Relaxed structures from a DFT study of these cases:
- bis(ethylcyclopentadienyl)ruthenium adsorbed on a full inhibitor layer of trimethoxy(propyl)silane (bound by Si(nPr)(OMe)3 + H* → SiC5H13O2* + CH4O; 2.8 per nm²), less one molecule per cell, on amorphous SiO2 with 4.1 OH per nm²
- bis(ethylcyclopentadienyl)ruthenium adsorbed on a full inhibitor layer of trimethoxy(propyl)silane (bound by Si(nPr)(OMe)3 + H* → SiC5H13O2* + CH4O; 2.8 per nm²) on amorphous SiO2 with 4.1 OH per nm²
- the reaction O-H* + Ru(EtCp)2 → O-Ru(EtCp)* + EtCpH (Ru(EtCp)2 = bis(ethylcyclopentadienyl)ruthenium) at a full inhibitor layer of trimethoxy(propyl)silane (bound by Si(nPr)(OMe)3 + H* → SiC5H13O2* + CH4O; 2.8 per nm²), less one molecule per cell, on amorphous SiO2 with 4.1 OH per nm²
- the reaction O-[C5H13O2Si]* + Ru(EtCp)2 → O-Ru(EtCp)* + [C5H13O2Si]EtCp (Ru(EtCp)2 = bis(ethylcyclopentadienyl)ruthenium) at a full inhibitor layer of trimethoxy(propyl)silane (bound by Si(nPr)(OMe)3 + H* → SiC5H13O2* + CH4O; 2.8 per nm²), less one molecule per cell, on amorphous SiO2 with 4.1 OH per nm²
- the reaction O-H* + Ru(EtCp)2 → O-Ru(EtCp)* + EtCpH (Ru(EtCp)2 = bis(ethylcyclopentadienyl)ruthenium) at a full inhibitor layer of trimethoxy(propyl)silane (bound by Si(nPr)(OMe)3 + H* → SiC5H13O2* + CH4O; 2.8 per nm²) on amorphous SiO2 with 4.1 OH per nm²
- the reaction O-[C5H13O2Si]* + Ru(EtCp)2 → O-Ru(EtCp)* + [C5H13O2Si]EtCp (Ru(EtCp)2 = bis(ethylcyclopentadienyl)ruthenium) at a full inhibitor layer of trimethoxy(propyl)silane (bound by Si(nPr)(OMe)3 + H* → SiC5H13O2* + CH4O; 2.8 per nm²) on amorphous SiO2 with 4.1 OH per nm²

They can include metastable forms and reference structures, such as a clean host or a free molecule. Learned potentials proposed many of the starting structures, and made any amorphous part.

A slab (C15H48O66Si32), relaxed in r2SCAN+rVV10 with the first 34 atoms held:
161
Lattice="12.0481 0 0 -0.1842 12.0409 0 0 0 30" pbc="T T F"
H 6.495 8.504 6
H 1.397 2.37 6.221
H 5.891 4.253 6.189
H 11.44 11.547 6.235
O 0.269 11.591 6.618
O 0.771 2.226 6.933
O 8.161 3.645 7.092
H 10.633 4.226 7.212
Si 6.606 3.958 7.436
Si 6.571 8.685 7.449
Si 0.771 0.764 7.654
O 7.192 10.182 7.744
H 2.94 4.14 7.884
Si 9.444 3.98 8.027
O 5.941 2.668 8.148
O 7.549 7.546 8.092
O 5.076 8.57 8.086
O 2.237 0.405 8.21
O 6.488 5.182 8.481
O 9.145 0.083 8.704
O 11.695 0.874 8.784
O 9.067 5.368 8.81
O 3.884 10.753 8.875
O 9.703 2.679 8.951
Si 7.654 6.183 8.968
Si 7.948 10.878 9.001
Si 3.326 0.06 9.346
Si 10.2 1.178 9.301
Si 4.285 9.267 9.312
O 8.806 9.659 9.647
O 2.968 8.441 9.835
O 6.863 11.426 10.101
O 5.329 9.28 10.562
O 2.308 11.819 10.685
Si 3.017 4.305 9.329
O 3.021 5.897 9.486
O 4.474 1.161 9.663
Si 5.363 2.514 9.661
O 4.379 3.741 9.992
O 1.793 3.605 10.132
O 7.309 6.463 10.521
Si 2.843 7.031 10.593
O 6.557 2.634 10.764
O 10.34 1.083 10.901
Si 9.202 9.475 11.216
O 1.4 6.792 11.303
O 10.675 10.029 11.493
O 11.743 3.267 11.552
O 4.119 7.056 11.611
Si 1.314 3.326 11.655
O 9.016 7.961 11.727
Si 7.111 11.471 11.72
O 9.064 3.16 11.829
Si 10.487 2.327 11.923
Si 4.969 8.42 11.924
O 7.945 0.859 12.036
Si 7.596 2.426 11.987
Si 7.664 7.093 11.964
Si 1.984 0.308 12.117
O 8.179 10.347 12.101
O 1.98 1.939 12.192
O 0.29 11.862 12.314
O 6.406 7.98 12.519
O 1.737 4.576 12.627
Si 1.187 6.111 12.773
Si 11.412 10.642 12.796
O 5.912 11.277 12.795
O 3.994 9.301 12.863
O 7.955 5.963 13.058
O 0.27 9.401 13.303
O 2.704 11.639 13.253
O 10.753 1.826 13.419
O 11.749 6.057 13.421
O 7.054 2.805 13.459
H 9.329 3.87 13.56
O 1.945 7.196 13.734
Si 3.329 10.313 13.943
O 10.375 11.286 13.878
Si 1.132 8.499 14.336
Si 5.913 11.334 14.443
Si 10.265 0.733 14.513
O 9.313 4.212 14.463
Si 8.593 5.663 14.52
H 4.912 7.545 14.628
O 8.714 1.075 14.809
Si 7.338 1.957 14.849
H 0.827 2.916 14.762
O 6.192 0.817 14.92
O 9.717 6.783 14.884
O 2.284 9.489 14.871
O 4.472 10.807 14.949
Si 11.305 6.493 14.955
H 2.319 1.974 15.05
O 6.995 10.36 15.141
O 0.063 7.863 15.364
H 9.565 9.286 15.368
C 1.643 2.729 15.466
H 2.197 3.659 15.603
O 7.48 5.588 15.688
C 4.99 7.57 15.714
O 11.08 0.905 15.875
O 11.714 5.348 16.012
H 7.114 6.455 15.988
O 7.156 2.88 16.14
H 7.225 3.849 16.061
H 4.768 6.576 16.102
O 6.323 7.913 16.102
H 4.261 8.277 16.113
C 9.583 9.55 16.424
Si 6.881 9.421 16.496
H 9.739 10.626 16.518
O 0.982 11.669 16.54
O 1.132 2.324 16.73
H 9.674 3.239 16.823
Si 0.275 0.951 16.93
H 2.355 6.589 16.931
H 10.4 9.02 16.908
H 3.009 11.874 16.954
O 8.369 9.171 17.071
H 5.617 0.143 17.246
H 2.3 10.274 17.25
C 2.126 11.347 17.325
H 7.915 12.005 17.422
H 4.747 9.852 17.611
H 8.922 4.564 17.736
Si 11.678 5.377 17.66
C 9.599 3.707 17.804
C 5.786 10.127 17.819
O 10.842 6.761 17.934
C 2.176 6.604 18.012
H 1.822 4.458 18.137
C 5.874 11.637 18.082
H 1.623 7.53 18.207
C 7.477 0.098 18.313
O 10.889 4.098 18.272
C 1.319 5.395 18.402
H 1.982 11.606 18.38
H 7.479 1.163 18.545
H 9.181 2.989 18.51
H 4.096 5.741 18.538
H 4.105 7.508 18.493
H 10.091 11.389 18.528
C 11.772 0.894 18.691
H 6.066 9.577 18.728
C 3.505 6.634 18.757
H 11.071 1.716 18.862
H 11.675 10.782 18.933
H 5.258 11.879 18.955
H 9.637 7.961 19.058
H 7.774 11.601 19.134
C 10.976 11.602 19.132
C 10.402 7.198 19.21
H 0.592 1.136 19.317
H 1.196 5.365 19.492
H 9.973 6.373 19.788
H 3.34 6.66 19.837
H 11.231 7.632 19.779
C 10.584 11.597 20.604
H 10.048 0.35 20.815
H 10.131 10.647 20.895
H 11.454 11.765 21.243

A slab (C29H66O66RuSi32), relaxed in r2SCAN+rVV10 with the first 34 atoms held:
194
Lattice="12.0481 0 0 -0.1842 12.0409 0 0 0 30" pbc="T T F"
H 6.495 8.504 6
H 1.397 2.37 6.221
H 5.891 4.253 6.189
H 11.44 11.547 6.235
O 0.269 11.591 6.618
O 0.771 2.226 6.933
O 8.161 3.645 7.092
H 10.633 4.226 7.212
Si 6.606 3.958 7.436
Si 6.571 8.685 7.449
Si 0.771 0.764 7.654
O 7.192 10.182 7.744
H 2.94 4.14 7.884
Si 9.444 3.98 8.027
O 5.941 2.668 8.148
O 7.549 7.546 8.092
O 5.076 8.57 8.086
O 2.237 0.405 8.21
O 6.488 5.182 8.481
O 9.145 0.083 8.704
O 11.695 0.874 8.784
O 9.067 5.368 8.81
O 3.884 10.753 8.875
O 9.703 2.679 8.951
Si 7.654 6.183 8.968
Si 7.948 10.878 9.001
Si 3.326 0.06 9.346
Si 10.2 1.178 9.301
Si 4.285 9.267 9.312
O 8.806 9.659 9.647
O 2.968 8.441 9.835
O 6.863 11.426 10.101
O 5.329 9.28 10.562
O 2.308 11.819 10.685
Si 3.011 4.312 9.33
O 3.009 5.904 9.497
O 4.473 1.165 9.666
Si 5.366 2.519 9.67
O 4.371 3.743 9.988
O 1.782 3.626 10.139
O 7.311 6.476 10.514
Si 2.837 7.036 10.607
O 6.536 2.654 10.801
O 10.341 1.089 10.9
Si 9.199 9.487 11.214
O 1.399 6.788 11.336
O 10.678 10.047 11.452
O 11.741 3.266 11.572
O 4.115 7.062 11.622
Si 1.309 3.335 11.66
O 9.026 7.975 11.729
Si 7.116 11.491 11.718
O 9.063 3.174 11.827
Si 10.472 2.334 11.925
Si 4.989 8.413 11.928
O 7.946 0.88 12.017
Si 7.594 2.448 12.022
Si 7.688 7.082 11.96
Si 1.986 0.33 12.103
O 8.184 10.365 12.103
O 2.002 1.957 12.187
O 0.284 11.909 12.285
O 6.421 7.957 12.525
O 1.729 4.57 12.656
Si 11.44 10.653 12.737
Si 1.181 6.102 12.806
O 5.909 11.306 12.788
O 4.029 9.306 12.877
O 8.033 5.929 13.006
O 0.362 9.426 13.167
O 2.7 11.656 13.239
O 10.73 1.812 13.419
O 7.113 2.816 13.515
O 11.755 6.035 13.495
H 9.354 3.861 13.688
O 1.94 7.191 13.763
Si 3.343 10.337 13.919
O 10.419 11.245 13.859
Si 1.142 8.539 14.268
Si 5.898 11.407 14.431
Si 10.243 0.685 14.479
Si 8.555 5.687 14.532
O 9.354 4.275 14.558
O 8.687 0.958 14.748
H 2.107 2.166 14.826
O 2.297 9.503 14.837
O 6.153 0.883 14.905
Si 7.388 1.96 14.928
O 9.685 6.821 14.915
O 4.458 10.862 14.941
H 0.499 2.94 14.953
Si 11.273 6.577 14.981
H 4.803 7.141 15.17
O 6.985 10.459 15.157
H 4.774 2.787 15.327
O -0.002 8.003 15.275
H 9.415 9.348 15.363
C 1.437 2.735 15.475
O 7.344 5.774 15.574
H 1.914 3.686 15.72
O 11.037 0.88 15.86
H 7.092 6.678 15.863
H 4.281 8.61 16.02
C 4.93 7.738 16.077
O 7.393 2.842 16.214
O 11.734 5.622 16.21
O 6.303 8.099 16.205
C 4.562 2.923 16.375
C 9.552 9.627 16.406
O 0.824 11.382 16.445
H 9.845 10.675 16.458
H 4.919 5.109 16.627
Si 6.864 9.61 16.555
O 1.2 2.035 16.691
H 2.093 7.091 16.773
H 10.327 9.004 16.843
Si 0.25 0.726 16.868
H 4.633 7.143 16.944
H 4.063 0.853 17.007
C 4.647 4.166 17.067
O 8.352 9.429 17.163
H 0.778 9.468 17.186
H 2.373 10.245 17.188
C 4.219 1.887 17.274
H 4.712 10.319 17.382
C 1.306 10.409 17.353
H 9.198 2.554 17.491
H 8.757 5.174 17.454
H 2.556 5.724 17.746
Si 0.125 6.075 17.729
C 1.91 6.61 17.741
C 5.715 10.336 17.819
Ru 6.159 2.819 17.92
H 5.934 11.398 17.978
O 11.163 7.3 18.112
H 6.568 6.096 18.339
C 4.355 3.883 18.434
H 1.157 10.709 18.394
H 7.859 0.463 18.542
C 8.822 2.551 18.514
H 1.116 3.28 18.518
C 8.498 5.151 18.515
H 7.912 7.23 18.479
H 9.696 11.756 18.484
C 4.084 2.478 18.573
C 11.804 0.673 18.651
H 3.315 7.977 18.653
C 7.756 1.514 18.774
C 8.009 3.785 18.832
O 11.888 4.892 18.813
C 7.526 6.274 18.836
H 10.995 10.64 18.781
H 11.396 1.656 18.896
C 2.317 7.577 18.865
H 1.646 8.439 18.856
H 5.723 8.486 18.959
H 3.019 11.895 19.012
H 9.442 5.295 19.054
C 10.618 11.629 19.056
H 9.675 2.466 19.207
H 4.33 4.604 19.239
C 5.717 9.565 19.153
H 0.669 0.585 19.256
C 0.785 3.955 19.308
H 9.888 8.336 19.315
C 10.815 7.766 19.402
H 7.841 9.738 19.535
H 1.654 4.458 19.74
H 4.782 9.765 19.689
H 4.77 0.012 19.781
C 3.579 1.827 19.821
C 6.88 2.01 19.769
C 7.038 3.436 19.796
H 11.593 8.424 19.805
C 3.726 0.314 19.852
H 2.517 2.083 19.917
H 7.344 6.363 19.911
H 0.297 3.378 20.096
H 10.661 6.936 20.098
C 6.896 9.919 20.05
C 2.316 6.982 20.267
H 6.871 10.976 20.329
H 6.212 1.44 20.396
H 6.476 4.116 20.419
H 3.032 6.162 20.354
H 1.332 6.594 20.541
C 10.303 11.658 20.546
H 4.069 2.28 20.691
H 10.038 0.574 20.829
H 9.604 10.867 20.826
H 3.126 11.941 20.773
H 2.594 7.737 21.006
H 6.886 9.33 20.97
H 11.213 11.531 21.139

A slab (C22H56O66RuSi32), relaxed in r2SCAN+rVV10 with the first 34 atoms held:
177
Lattice="12.0481 0 0 -0.1842 12.0409 0 0 0 30" pbc="T T F"
H 6.495 8.504 6
H 1.397 2.37 6.221
H 5.891 4.253 6.189
H 11.44 11.547 6.235
O 0.269 11.591 6.618
O 0.771 2.226 6.933
O 8.161 3.645 7.092
H 10.633 4.226 7.212
Si 6.606 3.958 7.436
Si 6.571 8.685 7.449
Si 0.771 0.764 7.654
O 7.192 10.182 7.744
H 2.94 4.14 7.884
Si 9.444 3.98 8.027
O 5.941 2.668 8.148
O 7.549 7.546 8.092
O 5.076 8.57 8.086
O 2.237 0.405 8.21
O 6.488 5.182 8.481
O 9.145 0.083 8.704
O 11.695 0.874 8.784
O 9.067 5.368 8.81
O 3.884 10.753 8.875
O 9.703 2.679 8.951
Si 7.654 6.183 8.968
Si 7.948 10.878 9.001
Si 3.326 0.06 9.346
Si 10.2 1.178 9.301
Si 4.285 9.267 9.312
O 8.806 9.659 9.647
O 2.968 8.441 9.835
O 6.863 11.426 10.101
O 5.329 9.28 10.562
O 2.308 11.819 10.685
Si 3.019 4.306 9.334
O 3.013 5.899 9.507
O 4.473 1.164 9.663
Si 5.369 2.513 9.664
O 4.384 3.743 9.993
O 1.798 3.608 10.141
O 7.299 6.461 10.52
Si 2.832 7.037 10.609
O 6.566 2.634 10.764
O 10.369 1.091 10.897
Si 9.189 9.473 11.221
O 1.395 6.795 11.339
O 10.674 10.001 11.496
O 11.758 3.278 11.58
O 4.105 7.072 11.631
Si 1.326 3.331 11.667
O 9.002 7.956 11.731
Si 7.124 11.5 11.712
O 9.092 3.179 11.808
Si 10.501 2.329 11.928
Si 4.968 8.431 11.932
O 8.004 0.872 11.991
Si 7.629 2.433 11.975
Si 7.648 7.092 11.963
Si 1.98 0.309 12.114
O 8.159 10.344 12.099
O 1.994 1.94 12.192
O 0.284 11.865 12.296
O 6.4 7.983 12.526
O 1.762 4.579 12.642
Si 1.208 6.11 12.814
Si 11.42 10.635 12.782
O 5.896 11.387 12.764
O 4.028 9.322 12.895
O 7.914 5.96 13.065
O 0.317 9.42 13.293
O 2.691 11.641 13.255
O 10.751 1.804 13.417
O 7.113 2.812 13.445
O 11.792 6.019 13.518
H 9.329 3.92 13.56
O 1.962 7.214 13.756
H 4.346 3.512 13.877
O 10.371 11.255 13.858
Si 3.357 10.346 13.96
Si 1.166 8.53 14.345
O 9.394 4.31 14.444
Si 5.924 11.46 14.411
Si 10.256 0.699 14.499
Si 8.607 5.714 14.508
H 1.697 2.415 14.698
H 4.07 6.062 14.722
O 8.71 1.032 14.776
O 9.699 6.882 14.828
O 6.184 0.926 14.936
Si 7.404 2.017 14.887
C 4.237 3.827 14.906
O 2.325 9.506 14.897
O 4.499 10.897 14.936
H 0.125 3.201 15.033
Si 11.278 6.553 14.99
O 7.074 10.513 15.026
H 5.434 8.203 15.096
C 1.127 3.006 15.421
C 4.089 5.188 15.357
O 0.074 7.912 15.367
H 9.835 9.282 15.439
H 1.639 3.956 15.567
O 7.499 5.778 15.722
O 11.078 0.834 15.859
H 4.307 1.892 16.035
C 4.209 2.966 16.055
O 7.429 3.022 16.096
Ru 5.84 4.27 16.131
H 7.385 6.683 16.087
O 11.517 5.534 16.212
C 5.538 8.136 16.182
H 5.3 7.129 16.504
C 9.987 9.524 16.488
O 6.901 8.395 16.564
H 4.849 8.845 16.649
Si 7.31 10.008 16.573
H 10.841 10.196 16.575
O 1.005 11.693 16.632
O 1.066 2.344 16.678
C 4.005 5.159 16.777
Si 0.242 0.967 16.928
O 8.841 10.18 17.03
H 10.185 8.616 17.057
H 2.692 10.623 17.064
C 4.103 3.79 17.219
H 1.816 6.64 17.182
H 3.037 0.335 17.303
H 5.286 11.167 17.286
H 3.909 6.002 17.442
C 2.181 11.519 17.412
Si 11.717 5.819 17.821
C 6.249 10.958 17.762
H 6.726 11.937 17.897
H 8.993 5.34 18.023
H 0.585 8.756 17.96
C 1.273 6.705 18.131
H 8.469 7.024 18.257
H 4.739 1.29 18.359
O 10.5 6.758 18.381
O 11.633 4.348 18.519
H 2.243 8.591 18.495
H 1.939 11.394 18.475
C 4.056 3.334 18.639
C 9.179 6.261 18.583
C 1.239 8.164 18.608
H 10.054 11.423 18.648
C 11.703 0.967 18.679
H 6.027 2.435 18.706
H 10.949 1.756 18.77
H 1.858 6.105 18.839
C 4.994 2.172 18.947
H 3.018 3.047 18.856
H 5.557 9.312 18.991
H 11.676 10.867 18.969
C 6.018 10.297 19.129
C 10.969 11.673 19.192
H 0.497 1.294 19.304
H 4.288 4.185 19.287
H 8.024 9.515 19.456
H 9.022 6.064 19.647
H 5.291 10.894 19.691
C 11.788 4.244 19.926
H 4.939 1.897 20.002
C 7.29 10.152 19.955
C 0.802 8.309 20.06
H 7.762 11.125 20.108
H 0.724 3.83 20.163
H 11.826 7.958 20.196
H 11.024 3.571 20.319
H 11.686 5.213 20.431
H 0.843 9.351 20.385
H 1.455 7.73 20.72
C 10.688 11.693 20.689
H 10.147 0.431 20.939
H 7.078 9.723 20.936
H 10.286 10.738 21.035
H 11.6 11.9 21.256
